Relaxed structures: amorphous SiO2/HfO2 with an oxide layer of 75% Mg and 25% Hg

Each slab has the added oxide between SiO2 below and HfO2 above. Learned potentials melted, quenched and relaxed it. DFT then relaxed only its middle, for up to 12 steps.

A slab (Hf24Hg2Mg6O104Si24), relaxed in r2SCAN:
160
Lattice="10.5 0 0 0 10.5 0 0 0 28" pbc="T T F"
O 4.412 6.795 5.115
O 7.144 5.593 5.216
O 6.762 8.245 5.254
O 9.366 8.758 5.263
O 7.743 0.365 5.449
O 1.712 7.989 5.445
Si 6.051 6.814 5.63
O 9.973 4.476 5.697
O 1.966 5.513 5.651
Si 2.872 6.86 5.835
Si 7.913 9.271 5.843
O 7.751 3.126 5.994
Si 8.308 4.665 6.02
O 5.55 1.588 6.124
Si 0.274 8.526 6.083
Si 7.18 1.645 6.324
Si 0.908 4.649 6.557
O 0.64 10.018 6.574
O 3.124 0.401 6.675
O 1.903 3.441 7.08
Si 4.538 0.977 7.242
O 5.881 6.712 7.242
O 10.245 7.582 7.282
O 8.402 5.485 7.417
O 3.268 7.054 7.413
Si 1.796 0.036 7.545
O 7.734 9.245 7.492
O 4.245 4.676 7.617
O 7.498 1.3 7.902
O 0.429 5.288 7.989
Si 4.544 6.226 8
Si 3.195 3.532 8.092
Si 9.655 6.299 8.068
O 5.365 10.351 8.093
O 4.045 2.17 8.2
O 1.057 1.199 8.44
Si 6.973 10.341 8.451
O 2.264 9.379 8.591
O 9.25 6.982 9.457
O 2.791 3.989 9.553
O 4.753 6.231 9.577
Si 0.561 1.229 10.009
O 7.361 10.141 9.956
O 9.495 1.635 10.206
Si 2.027 9.16 10.22
O 0.832 10.214 10.601
O 7.2 6.242 10.732
O 1.592 7.636 10.688
O 1.398 2.271 10.9
Si 5.611 6.576 10.882
Si 8.615 7.016 10.928
Si 2.319 3.605 11.029
O 5.491 8.179 10.957
O 3.358 9.614 11.103
O 7.083 2.512 11.412
O 1.405 4.922 11.392
Si 8.566 1.969 11.511
Si 7.434 9.862 11.512
Si 1.016 6.464 11.73
O 8.193 8.429 11.684
O 9.866 6.512 11.84
Si 4.708 9.207 11.931
O 3.539 3.241 12.009
O 8.495 0.401 12.243
O 4.993 5.845 12.177
O 5.989 10.229 12.184
Mg 5.709 3.837 12.283
O 9.477 2.868 12.525
O 7.604 4.763 12.84
O 1.645 6.718 13.191
Mg 3.624 6.856 13.361
O 4.446 8.608 13.39
Si 8.762 3.872 13.576
Mg 3.548 2.238 13.721
Hg 7.419 6.441 13.913
O 5.115 3.498 14.151
Hg 9.052 9.823 14.319
O 9.817 4.699 14.502
O 1.968 1.232 14.63
O 7.93 3.06 14.71
Mg 1.222 5.517 14.769
O 4.566 0.745 14.901
O 2.3 3.795 14.975
O 7.434 8.095 14.964
Mg 5.747 9.446 14.964
Mg 6.184 2.095 15.124
O 7.268 0.415 15.219
O 3.463 6.35 15.195
Si 1.545 2.477 15.564
Hf 4.459 4.633 15.743
O 0.013 2.636 16.113
Hf 3.268 0.25 16.338
Hf 8.834 3.847 16.418
O 6.148 5.582 16.412
O 4.345 8.94 16.44
O 9.449 9.277 16.425
O 1.183 6.152 16.631
O 4.922 2.915 16.728
O 1.843 9.227 16.724
O 8.95 5.793 16.853
O 2.23 2.013 16.983
Hf 8.171 7.627 17.023
Hf 8.085 0.385 17.111
O 7.507 2.339 17.101
Hf 2.928 7.309 17.06
O 6.877 9.256 17.091
O 3.779 5.364 17.57
O 4.449 0.56 18.008
O 9.786 0.666 18.116
O 9.682 3.829 18.242
Hf 0.448 9.36 18.21
Hf 5.818 2.273 18.338
Hf 0.185 5.777 18.308
Hf 0.672 2.309 18.366
Hf 5.539 5.842 18.389
O 9.645 7.709 18.402
Hf 5.37 9.276 18.365
O 4.326 7.584 18.58
O 6.914 7.381 18.7
O 6.893 0.523 18.822
O 1.554 4.103 18.84
O 1.638 7.5 18.764
O 1.626 0.454 18.889
O 6.516 4.092 18.869
O 0.421 2.284 20.453
O 5.667 2.285 20.478
O 0.419 5.783 20.453
O 5.666 5.784 20.476
O 0.419 9.283 20.453
O 5.665 9.284 20.477
O 2.948 2.277 20.663
O 8.194 2.287 20.661
O 2.947 5.779 20.66
O 8.193 5.784 20.662
O 2.948 9.28 20.663
O 8.191 9.285 20.664
Hf 1.834 0.529 20.941
Hf 1.834 4.028 20.939
Hf 1.833 7.53 20.939
Hf 7.078 0.535 20.959
Hf 7.078 4.034 20.959
Hf 7.078 7.533 20.959
Hf 9.671 2.283 22.041
Hf 9.671 5.782 22.041
Hf 9.67 9.283 22.041
Hf 4.414 2.278 22.061
Hf 4.413 5.779 22.058
Hf 4.414 9.278 22.06
O 0.461 0.533 22.409
O 5.709 0.532 22.433
O 0.464 4.03 22.409
O 5.709 4.032 22.435
O 0.463 7.534 22.408
O 5.709 7.53 22.434
O 3.265 0.528 22.481
O 8.522 0.536 22.476
O 3.266 4.029 22.476
O 8.524 4.035 22.477
O 3.266 7.528 22.477
O 8.524 7.533 22.475

A slab (Hf24Hg2Mg6O104Si24), relaxed in r2SCAN:
160
Lattice="10.5 0 0 0 10.5 0 0 0 28" pbc="T T F"
O 4.008 6.889 5.123
O 1.86 5.415 5.249
O 0.987 2.714 5.261
O 1.375 8.033 5.307
O 0.278 0.039 5.454
O 5.607 4.732 5.493
O 6.736 7.254 5.508
Si 2.464 6.873 5.72
O 9.162 8.438 5.661
O 5.872 1.86 5.844
Si 5.41 6.345 5.817
Si 0.933 4.253 5.883
O 9.908 4.815 5.988
Si 0.179 8.973 5.96
Si 1.073 1.298 6.113
O 6.916 9.828 6.107
O 2.594 0.757 6.334
Si 6.163 3.413 6.311
O 7.766 3.491 6.329
Si 7.649 8.38 6.299
Si 6.219 0.589 6.841
Si 8.824 4.387 7.129
O 2.664 7.051 7.34
O 1.383 4.031 7.412
O 5.21 6.527 7.416
O 4.829 0.07 7.537
O 0.527 1.597 7.643
O 0.377 8.959 7.559
Si 3.307 0.58 7.789
O 5.564 3.476 7.811
O 8.032 5.595 7.809
O 7.77 8.082 7.909
O 7.292 1.156 7.953
Si 3.836 6.4 8.267
O 3.392 2.081 8.411
Si 0.557 3.048 8.391
O 9.531 3.603 8.369
O 3.46 4.846 8.39
Si 4.21 3.451 8.675
O 2.446 10.055 8.751
Si 7.838 6.798 8.861
Si 1.066 9.311 8.968
Si 7.31 0.817 9.594
O 4.018 7.17 9.636
O 9.232 6.655 9.678
O 1.101 7.9 9.736
O 8.342 10.065 9.836
O 1.047 2.953 9.886
O 6.638 6.725 9.902
O 0.387 10.366 10.054
O 5.89 0.37 10.183
O 4.436 3.532 10.315
O 7.891 2.062 10.482
Mg 10.221 4.251 10.598
Si 10.382 7.31 10.607
Si 5.252 7.096 10.706
Mg 1.97 1.288 10.901
Si 9.524 10.006 10.935
O 3.499 0.104 11.129
O 0.404 5.951 11.289
O 5.357 8.549 11.356
Si 5.002 10.169 11.41
O 9.732 8.494 11.486
O 4.977 5.812 11.638
Si 4.166 4.387 11.741
O 2.55 4.701 11.826
Si 8.612 2.057 11.999
O 9.732 3.187 12.005
O 9.308 0.558 12.099
Si 1.548 5.786 12.541
O 2.17 7.274 12.594
O 1.568 1.462 12.777
O 5.524 0.171 12.869
O 4.562 3.553 13.041
O 7.615 2.21 13.221
Mg 5.705 2.072 13.407
Mg 0.796 3.02 13.639
O 0.624 5.107 13.65
Hg 2.595 10.456 13.617
O 3.893 8.856 14.015
Si 2.882 7.535 14.112
O 3.552 6.068 14.305
O 8.856 6.969 14.506
O 9.687 3.103 14.682
Hf 9.129 5.044 14.902
Hf 5.73 9.94 15.033
O 1.693 7.857 15.069
O 6.05 1.447 15.192
O 1.909 3.265 15.281
O 7.964 10.313 15.29
Hf 8.104 1.941 15.447
Hf 3.518 4.466 15.537
O 7.492 4.017 15.582
O 6.477 8.134 15.645
Hf 8.608 8.433 15.81
O 5.132 5.413 16.47
O 10.116 5.36 16.563
O 4.579 9.809 16.575
O 4.29 2.919 16.698
Mg 1.085 7.054 16.663
O 10.356 8.849 16.718
O 9.897 1.947 16.803
O 2.233 5.349 16.844
Hf 0.684 3.547 16.898
Hf 6.112 3.765 17.34
Hf 6.223 6.912 17.34
O 7.381 2.135 17.496
O 8.136 7.486 17.484
O 2.311 8.083 17.991
O 7.131 5.271 18.144
O 1.927 3.046 18.285
O 2.352 0.197 18.411
Hf 3.88 9.343 18.375
Hf 3.59 2.022 18.527
Hf 0.664 9.22 18.475
Hf 9.038 2.033 18.608
Mg 9.035 5.91 18.582
O 9.901 3.825 18.813
Hg 2.935 5.644 18.751
O 5.078 7.606 18.809
O 10.095 0.394 19.044
O 4.901 0.496 19.049
O 4.951 3.626 19.027
O 10.444 7.388 19.034
O 3.655 2.152 20.67
O 8.905 2.155 20.659
O 3.655 5.651 20.67
O 8.909 5.657 20.656
O 3.651 9.159 20.67
O 8.905 9.165 20.656
O 0.936 2.156 20.861
O 6.183 2.153 20.864
O 0.937 5.653 20.858
O 6.183 5.656 20.856
O 0.934 9.157 20.863
O 6.18 9.156 20.857
Hf 10.32 0.408 21.143
Hf 10.322 3.904 21.141
Hf 10.324 7.405 21.139
Hf 5.066 0.405 21.153
Hf 5.069 3.904 21.15
Hf 5.068 7.405 21.151
Hf 7.66 2.154 22.246
Hf 7.659 5.656 22.241
Hf 7.658 9.156 22.242
Hf 2.406 2.152 22.256
Hf 2.405 5.651 22.254
Hf 2.404 9.154 22.257
O 3.702 0.404 22.631
O 8.954 0.408 22.619
O 3.703 3.9 22.626
O 8.953 3.906 22.612
O 3.703 7.403 22.626
O 8.956 7.408 22.609
O 1.259 0.406 22.677
O 6.512 0.403 22.675
O 1.258 3.905 22.677
O 6.513 3.908 22.672
O 1.261 7.402 22.672
O 6.514 7.407 22.67

A slab (Hf24Hg2Mg6O104Si24), relaxed in r2SCAN:
160
Lattice="10.5 0 0 0 10.5 0 0 0 28" pbc="T T F"
O 7.545 0.778 5.189
O 10.329 0.141 5.305
O 1.851 8.677 5.416
O 4.796 1.503 5.532
O 2.401 5.958 5.634
O 2.276 0.732 5.682
O 6.737 3.185 5.7
Si 8.825 0.057 5.917
Si 6.364 1.635 5.946
O 4.416 7.71 5.918
O 8.548 8.969 5.912
Si 1.202 10.078 6.01
O 6.147 5.694 6.112
Si 2.773 7.508 6.07
O 2.776 3.269 6.192
Si 3.366 1.736 6.299
O 0.393 4.509 6.648
Si 2.027 4.667 6.602
Si 6.69 4.343 6.813
O 9.346 6.672 6.853
Si 5.548 6.995 6.874
Si 8.456 7.984 7.178
O 8.913 0.657 7.449
O 8.212 4.478 7.356
O 6.854 7.806 7.386
O 6.475 1.238 7.528
Si 9.656 5.201 7.464
O 0.888 9.844 7.6
O 2.497 7.604 7.669
O 3.584 1.217 7.815
O 5.593 3.934 7.955
O 2.55 5.073 8.09
O 4.798 6.534 8.234
Si 7.773 1.135 8.511
O 9.142 8.653 8.482
Si 3.217 6.475 8.58
Si 0.05 9.358 8.902
O 10.115 5.268 9.011
O 7.676 2.618 9.174
Si 4.013 1.051 9.357
Si 6.183 3.357 9.389
O 4.467 10.012 9.531
O 0.781 8.116 9.594
O 7.843 0.18 9.865
O 10.41 0.162 9.852
O 5.198 2.096 9.908
O 2.996 6.878 10.135
O 6.245 4.6 10.319
O 2.812 1.491 10.425
Si 9.823 5.421 10.64
Hg 5.275 8.558 10.703
Hg 1.72 3.286 10.818
Si 1.546 7.32 10.751
Si 9.14 0.201 10.885
O 10.001 3.777 11.121
O 0.81 5.936 11.114
O 8.662 6.235 11.363
O 3.56 3.934 11.619
O 9.22 1.459 11.825
O 9.376 9.361 11.8
Mg 4.142 1.966 11.975
O 1.494 8.327 11.982
O 5.818 7.192 12.131
Mg 6.478 5.012 12.151
Si 9.162 2.994 12.367
O 7.763 3.668 12.638
Mg 7.951 7.69 12.815
Si 0.255 9.038 12.775
O 3.482 6.399 12.947
Si 3.544 4.763 13.035
Si 4.703 7.427 13.418
O 4.252 8.979 13.469
O 0.995 10.186 13.548
O 5.072 4.512 13.606
O 4.181 1.132 13.715
O 9.986 7.948 13.666
O 9.932 2.936 13.803
O 2.459 4.104 14.006
O 6.964 8.872 13.959
O 7.196 1.328 14.158
O 8.157 6.508 14.448
Hf 5.887 10.454 14.561
O 5.441 6.871 14.749
Hf 2.664 9.848 14.741
Mg 0.61 4.058 14.965
Si 9.631 7.019 14.99
Mg 3.333 2.515 15.055
O 0.364 6.01 15.168
O 2.502 7.945 15.233
O 1.783 1.389 15.345
Hf 8.544 2.328 15.274
Hf 5.642 4.939 15.594
O 7.297 3.825 15.737
Hf 7.073 7.868 15.867
O 4.284 10.232 15.951
O 9.627 0.778 16.116
O 4.649 3.332 16.213
Hf 2.281 6.259 16.284
O 9.148 7.905 16.262
O 7.021 9.99 16.284
Si 0.728 0.857 16.467
O 9.766 3.577 16.493
O 1.798 4.249 16.498
O 1.254 9.804 16.534
O 4.165 5.778 16.852
O 7.007 5.999 16.925
O 5.551 8.163 17.346
O 7.75 2.133 17.539
Hf 8.015 4.164 17.711
O 0.905 1.675 17.844
O 1.314 6.934 17.796
Hf 8.052 0.221 17.858
Hf 4.584 9.91 17.924
O 4.261 1.418 18.063
Hf 0.839 3.61 18.135
Mg 5.436 6.451 18.226
Hf 4.406 3.297 18.257
Hf 0.966 8.77 18.305
O 6.112 4.417 18.685
O 2.755 9.53 18.733
O 9.714 9.791 18.662
O 2.717 4.204 18.816
O 9.678 4.587 18.778
O 6.365 10.22 18.819
O 0.99 3.196 20.418
O 4.491 3.195 20.416
O 7.994 3.197 20.414
O 0.983 8.447 20.411
O 4.492 8.445 20.411
O 8.002 8.447 20.411
O 0.99 0.474 20.605
O 4.492 0.471 20.607
O 7.993 0.474 20.602
O 0.989 5.721 20.607
O 4.49 5.72 20.608
O 7.991 5.723 20.603
Hf 2.738 4.606 20.901
Hf 6.241 4.607 20.897
Hf 9.739 4.604 20.898
Hf 2.739 9.86 20.894
Hf 6.244 9.858 20.892
Hf 9.741 9.855 20.896
Hf 0.99 1.94 22
Hf 4.492 1.942 21.997
Hf 7.993 1.941 21.996
Hf 0.988 7.194 21.995
Hf 4.491 7.193 21.994
Hf 7.993 7.193 21.993
O 2.741 0.794 22.421
O 6.242 0.793 22.42
O 9.741 0.79 22.423
O 2.741 3.235 22.373
O 6.243 3.235 22.369
O 9.737 3.233 22.372
O 2.739 6.046 22.423
O 6.241 6.045 22.421
O 9.738 6.041 22.423
O 2.737 8.486 22.362
O 6.244 8.485 22.362
O 9.742 8.484 22.373

A slab (Hf24Hg2Mg6O104Si24), relaxed in r2SCAN:
160
Lattice="10.5 0 0 0 10.5 0 0 0 28" pbc="T T F"
O 3.939 5.173 5.12
O 6.318 6.711 5.097
O 8.316 8.392 5.276
O 9.181 1.003 5.417
O 1.421 1.264 5.351
O 1.202 4.577 5.416
O 3.978 0.631 5.552
O 8.992 4.563 5.614
O 10.44 6.802 5.623
O 5.67 9.144 5.584
O 0.269 9.429 5.552
O 6.534 1.057 5.776
Si 5.37 5.598 5.789
Si 0.126 0.5 5.935
O 6.305 4.277 5.945
Si 6.825 8.054 5.859
Si 2.709 4.539 6.008
Si 9.786 8.22 5.982
Si 10.389 5.257 6.096
Si 5.329 0.082 6.226
Si 2.78 1.459 6.22
O 3.137 3.019 6.305
Si 7.97 1.132 6.499
Si 7.769 4.099 6.604
O 8.038 2.604 7.134
O 4.993 6.322 7.189
O 2.613 5.385 7.392
O 0.086 0.824 7.547
O 7.034 8.044 7.487
O 9.595 8.329 7.598
O 8.042 10.459 7.611
O 2.591 0.856 7.721
O 10.423 5.112 7.731
O 5.168 0.045 7.849
O 7.86 4.992 7.953
Si 3.793 6.082 8.233
Si 8.206 8.943 8.176
Si 1.27 0.757 8.648
O 3.155 7.568 8.651
Si 9.235 4.966 8.823
Si 4.296 0.563 9.046
O 1.314 9.65 9.06
O 4.26 5.264 9.516
Si 2.519 8.702 9.639
O 9.309 3.607 9.697
O 1.385 1.791 9.835
O 9.099 6.217 9.825
O 8.086 8.933 9.75
O 3.596 9.943 9.836
O 4.77 1.814 9.87
O 6.54 5.99 10.634
Si 5.063 5.424 10.934
Si 8.082 6.105 11.107
O 2.334 8.049 11.099
Si 9.443 3.479 11.345
Si 8.604 8.906 11.317
Si 1.528 2.315 11.429
Si 4.684 2.449 11.453
O 0.582 3.631 11.544
O 5.326 3.918 11.466
O 10.16 9.202 11.473
O 3.097 2.635 11.665
O 4.853 8.801 11.714
O 8.589 4.778 11.906
O 8.234 7.44 11.949
O 4.165 6.282 11.952
O 8.908 2.17 12.053
Si 3.679 7.857 12.16
O 7.831 10.033 12.152
O 1.075 1.209 12.453
O 5.533 1.55 12.485
Mg 9.644 0.378 12.642
Mg 5.966 10.055 12.589
Mg 0.821 8.36 12.919
O 2.905 8.181 13.539
Hg 7.077 2.618 13.804
O 0.082 9.887 14.094
O 0.069 7.062 14.162
Mg 1.404 0.693 14.272
O 5.685 9.264 14.349
Hg 9.37 5.503 14.461
O 8.088 3.936 15.046
Mg 3.844 9.182 14.968
O 7.761 0.166 15.227
O 2.93 0.355 15.245
O 7.958 7.916 15.25
Si 6.994 9.232 15.271
Mg 10.062 8.569 15.402
O 1.15 8.661 16.784
O 1.469 2.282 16.913
O 6.522 9.14 16.87
O 6.707 2.216 16.972
O 6.677 5.668 17.005
O 9.172 5.705 17.045
O 3.804 9.019 16.993
O 9.217 2.158 17.062
O 3.964 2.289 17.127
O 1.402 5.599 17.057
O 3.879 5.653 17.102
O 9.116 9.195 17.141
Hf 2.755 0.628 17.206
Hf 7.947 0.552 17.31
Hf 7.871 3.926 17.257
Hf 7.853 7.33 17.349
Hf 2.628 3.95 17.505
Hf 2.521 7.308 17.488
O 1.192 0.327 18.509
Hf 0.068 2.129 18.535
Hf 5.213 9.162 18.548
Hf 5.374 2.178 18.57
Hf 0.007 5.621 18.586
Hf 5.305 5.669 18.55
Hf 0.049 9.109 18.553
O 6.449 0.377 18.716
O 6.445 3.928 18.785
O 6.405 7.467 18.776
O 3.931 0.386 18.947
O 1.197 3.874 18.909
O 9.206 0.441 19.024
O 9.156 3.919 18.959
O 1.199 7.362 18.977
O 3.898 7.432 19.04
O 9.153 7.379 18.996
O 3.924 3.941 19.066
O 5.069 2.151 20.691
O 10.318 2.151 20.689
O 5.069 5.656 20.691
O 10.319 5.66 20.687
O 5.069 9.157 20.691
O 10.32 9.158 20.688
O 2.541 2.161 20.885
O 7.79 2.162 20.884
O 2.542 5.66 20.885
O 7.79 5.66 20.883
O 2.541 9.159 20.884
O 7.792 9.159 20.884
Hf 3.657 0.41 21.174
Hf 8.907 0.41 21.172
Hf 3.655 3.911 21.177
Hf 8.904 3.912 21.174
Hf 3.656 7.411 21.174
Hf 8.907 7.41 21.172
Hf 1.071 2.157 22.273
Hf 6.321 2.158 22.275
Hf 1.07 5.659 22.273
Hf 6.321 5.659 22.275
Hf 1.071 9.158 22.273
Hf 6.322 9.158 22.274
O 5.028 0.41 22.647
O 10.277 0.41 22.645
O 5.028 3.909 22.649
O 10.278 3.911 22.643
O 5.028 7.413 22.647
O 10.277 7.411 22.645
O 2.218 0.409 22.698
O 7.469 0.409 22.697
O 2.218 3.909 22.701
O 7.469 3.911 22.701
O 2.218 7.409 22.699
O 7.47 7.408 22.699

A slab (Hf24Hg2Mg6O104Si24), relaxed in r2SCAN:
160
Lattice="10.5 0 0 0 10.5 0 0 0 28" pbc="T T F"
O 1.109 0.936 5.141
O 3.78 10.468 5.063
O 6.567 9.819 5.321
O 9.047 0.356 5.352
O 8.426 7.992 5.48
Si 2.573 0.771 5.822
Si 8.095 9.594 5.853
Si 10.237 1.318 5.976
O 10.096 2.97 5.986
O 6.473 6.124 5.978
Si 5.128 10.182 5.987
O 3.135 2.263 6.161
O 8.878 5.301 6.225
Si 7.968 6.648 6.335
O 5.051 3.951 6.506
O 5.435 1.147 6.668
Si 9.962 4.317 6.949
O 4.681 8.892 6.872
Si 4.541 2.48 6.957
Si 5.628 5.337 7.129
O 0.673 5.413 7.228
O 2.347 10.496 7.258
O 10.433 0.871 7.531
O 8.275 9.634 7.466
O 2.32 7.533 7.647
O 4.578 6.407 7.737
O 7.896 7.128 7.904
Si 3.906 7.888 7.886
Si 0.96 6.769 8.122
O 10.276 7.886 8.11
O 6.603 4.826 8.328
Si 1.273 0.52 8.362
O 9.624 3.639 8.396
Si 8.754 8.41 8.418
O 4.354 2.448 8.563
O 1.764 1.989 8.963
O 4.049 8.343 9.422
O 1.227 10.008 9.616
Si 3.204 2.31 9.664
O 1.159 6.338 9.676
Si 6.814 4.4 9.877
Si 9.559 3.801 10.022
O 8.57 8.809 9.964
O 8.316 4.879 10.276
O 3.419 0.877 10.474
O 6.753 2.854 10.45
O 9.127 2.336 10.622
O 3.294 3.668 10.554
O 5.598 5.198 10.599
Si 3.814 7.899 10.948
Si 2.186 10.396 10.874
O 0.278 4.215 10.962
Hg 0.319 7.483 11.052
Si 4.173 4.857 11.279
O 3.444 6.349 11.296
O 2.639 8.948 11.511
Si 8.517 9.328 11.508
Si 7.768 2.032 11.58
O 8.114 0.36 11.656
O 5.119 8.366 11.725
O 1.252 0.74 11.926
O 9.987 8.989 12.206
O 7.588 8.303 12.365
O 6.416 1.803 12.624
Mg 0.1 3.419 12.661
O 4.478 4.284 12.754
O 8.599 2.961 12.935
Si 6.103 8.167 12.976
O 3.467 1.164 13.216
Si 1.911 0.925 13.392
Hf 4.984 2.459 13.689
O 5.734 6.901 13.853
O 5.852 9.487 13.922
O 1.306 2.29 14.051
O 1.169 4.681 14.064
Mg 10.178 9.216 14.22
O 1.534 10.094 14.253
Si 7.983 3.157 14.467
Mg 5.213 5.252 14.522
Hg 3.636 9.452 14.507
O 6.459 3.728 14.555
Si 2 3.591 14.913
Mg 10.342 5.723 14.897
O 3.633 3.846 14.988
O 9.939 7.527 15.009
O 8.047 1.72 15.199
O 8.969 4.263 15.202
O 5.081 1.148 15.289
Hf 6.759 0.048 15.414
O 8.681 9.786 15.491
O 1.819 3.306 16.491
O 5.266 5.853 16.724
O 5.775 9.189 16.686
O 2.781 6.192 16.848
O 3.141 9.424 16.813
O 0.094 5.868 16.875
O 0.314 9.565 16.854
Hf 9.514 7.824 16.956
Hf 9.276 0.514 17.131
Mg 4.082 0.757 17.228
O 9.945 2.45 17.176
O 4.737 2.584 17.229
Hf 3.821 4.271 17.24
Hf 9.172 4.365 17.306
Hf 4.068 7.699 17.32
O 8.141 6.361 17.435
O 7.295 0.829 17.484
O 8.451 9.191 18.078
O 2.384 0.959 18.234
O 7.473 3.966 18.171
Hf 1.157 2.538 18.4
Hf 6.482 5.757 18.408
Hf 1.425 6.052 18.446
Hf 1.55 9.599 18.414
Mg 6.247 2.401 18.494
Hf 6.565 9.611 18.501
O 2.428 4.23 18.7
O 0.128 7.719 18.763
O 5.492 7.701 18.818
O 2.692 7.817 18.766
O 5.22 0.573 18.924
O 10.448 0.667 18.892
O 10.415 4.334 18.913
O 5.057 4.43 18.93
O 1.177 5.99 20.549
O 1.173 2.494 20.55
O 6.426 2.494 20.556
O 6.426 5.996 20.557
O 1.175 9.491 20.55
O 6.429 9.491 20.555
O 9.147 2.495 20.744
O 9.149 5.998 20.744
O 9.15 9.495 20.744
O 3.901 2.497 20.753
O 3.899 5.998 20.751
O 3.898 9.499 20.752
Hf 5.015 0.747 21.044
Hf 10.264 0.747 21.032
Hf 5.015 4.248 21.041
Hf 10.263 4.246 21.03
Hf 5.013 7.749 21.043
Hf 10.265 7.746 21.031
Hf 2.428 2.496 22.137
Hf 7.681 2.494 22.138
Hf 2.427 5.994 22.137
Hf 7.682 5.996 22.138
Hf 2.425 9.495 22.138
Hf 7.683 9.493 22.138
O 1.135 0.746 22.506
O 6.388 0.745 22.513
O 1.134 4.246 22.505
O 6.387 4.248 22.513
O 1.133 7.746 22.506
O 6.387 7.751 22.513
O 3.574 0.747 22.567
O 8.83 0.745 22.56
O 3.575 4.246 22.565
O 8.828 4.246 22.557
O 3.573 7.746 22.566
O 8.83 7.744 22.561

A slab (Hf24Hg2Mg6O104Si24), relaxed in r2SCAN:
160
Lattice="10.5 0 0 0 10.5 0 0 0 28" pbc="T T F"
O 0.8 4.905 5.09
O 2.121 7.28 5.074
O 0.813 2.128 5.435
O 10.127 7.461 5.445
O 3.674 9.359 5.379
O 4.831 1.484 5.483
O 3.021 3.514 5.551
Si 0.868 6.426 5.657
O 6.137 9.443 5.714
Si 1.425 3.586 5.838
O 0.05 10.174 5.848
Si 3.241 7.932 6.046
Si 4.831 10.38 5.957
Si 4.372 2.923 6.239
O 5.405 4.219 6.224
O 4.287 6.705 6.23
Si 9.913 8.779 6.398
O 6.742 6.724 6.466
Si 0.687 0.964 6.585
O 8.355 8.876 6.628
Si 6.857 8.357 6.71
Si 5.452 5.758 6.837
O 2.126 0.716 7.328
O 1.055 6.288 7.276
O 1.073 3.748 7.414
O 4.603 10.493 7.55
O 2.691 8.242 7.563
O 10.264 1.556 7.809
O 4.023 2.496 7.782
O 0.096 8.623 7.861
Si 3.498 0.993 8.18
Si 1.317 7.613 8.166
O 6.269 8.581 8.196
O 5.309 5.519 8.444
Si 0.381 2.865 8.568
O 6.879 0.558 9.121
O 9.625 3.599 9.348
O 6.161 3.204 9.381
Si 6.636 9.471 9.489
O 1.506 2.642 9.688
Si 5.156 4.486 9.691
O 1.568 7.323 9.706
O 3.468 0.694 9.758
O 3.577 4.217 9.853
Si 6.645 1.838 10.093
O 7.999 8.934 10.197
O 5.361 9.431 10.506
Si 2.268 3.725 10.658
O 9.71 6.876 10.693
O 8.09 2.058 10.862
Si 9.054 3.444 10.859
O 1.197 4.994 10.875
Si 0.795 6.579 10.899
Si 4.458 0.223 10.972
O 5.616 5.024 11.141
O 5.549 1.425 11.202
Si 8.525 7.841 11.293
O 8.16 4.628 11.429
O 7.209 6.975 11.663
O 2.659 2.909 11.984
O 10.102 2.983 11.973
O 0.529 0.157 12.089
Si 6.883 5.432 12.063
Mg 9.39 1.152 12.227
O 1.246 7.274 12.3
O 3.688 10.409 12.332
O 9.024 8.542 12.641
O 3.196 5.493 12.706
Mg 2.126 1.101 12.959
Si 2.216 6.54 13.434
Hg 5.001 8.979 13.51
Mg 0.329 3.771 13.587
O 6.679 5.281 13.641
Hf 0.115 9.494 13.634
Hf 3.419 3.809 13.828
O 9.193 0.332 14.122
O 4.91 2.547 14.06
O 3.1 7.689 14.154
O 1.159 5.532 14.298
O 1.856 2.792 14.407
Hg 7.187 7.843 14.469
O 1.647 10.438 14.464
O 7.302 1.811 14.691
O 9.748 2.781 14.811
O 0.717 7.999 14.92
Si 8.819 1.538 15.186
Si 5.791 1.9 15.245
O 4.048 4.989 15.314
Mg 2.386 8.985 15.408
Mg 6.028 4.878 15.457
O 5.236 0.449 15.699
O 8.691 6.995 15.798
Hf 0.246 6.404 16.068
Mg 0.764 2.805 16.204
O 5.893 3.034 16.457
O 10.155 4.532 16.716
O 9.043 1.249 16.755
O 9.87 9.275 16.842
O 2.446 3.617 17.045
O 2.105 6.685 17.023
O 3.29 9.242 17.026
O 5.656 5.697 17.23
Hf 3.62 5.227 17.279
O 6.431 8.462 17.442
Hf 5.095 10.224 17.605
Hf 8.505 7.974 17.653
O 0.985 1.477 17.875
O 10.168 6.767 18.024
Hf 9.977 0.108 18.217
O 6.604 0.916 18.257
O 4.091 1.332 18.338
Hf 6.084 2.757 18.521
Hf 2.58 8.147 18.532
Hf 2.506 2.491 18.65
Hf 9.543 4.909 18.568
O 7.78 6.464 18.832
Hf 5.825 7.052 18.751
O 3.864 6.547 18.854
O 7.805 3.793 18.982
O 4.303 3.876 18.981
O 8.378 9.491 19.04
O 0.977 9.347 19.079
O 0.781 4.065 19.166
O 4.43 9.006 19.173
O 2.595 2.67 20.727
O 6.092 2.672 20.729
O 9.593 2.666 20.731
O 2.594 7.918 20.743
O 6.092 7.919 20.743
O 9.593 7.915 20.741
O 2.594 5.196 20.928
O 6.099 5.196 20.933
O 9.596 5.194 20.928
O 2.594 10.444 20.93
O 6.097 10.444 20.933
O 9.594 10.439 20.935
Hf 0.845 4.081 21.213
Hf 4.345 4.084 21.213
Hf 7.847 4.082 21.216
Hf 0.846 9.33 21.226
Hf 4.344 9.331 21.226
Hf 7.843 9.329 21.228
Hf 2.596 1.42 22.312
Hf 6.095 1.42 22.313
Hf 9.595 1.415 22.315
Hf 2.595 6.663 22.322
Hf 6.097 6.665 22.324
Hf 9.596 6.662 22.322
O 0.845 0.272 22.745
O 4.345 0.273 22.743
O 7.845 0.271 22.748
O 0.847 2.71 22.684
O 4.341 2.712 22.684
O 7.841 2.709 22.686
O 0.844 5.516 22.744
O 4.345 5.517 22.742
O 7.85 5.516 22.746
O 0.845 7.957 22.698
O 4.343 7.957 22.698
O 7.84 7.956 22.7
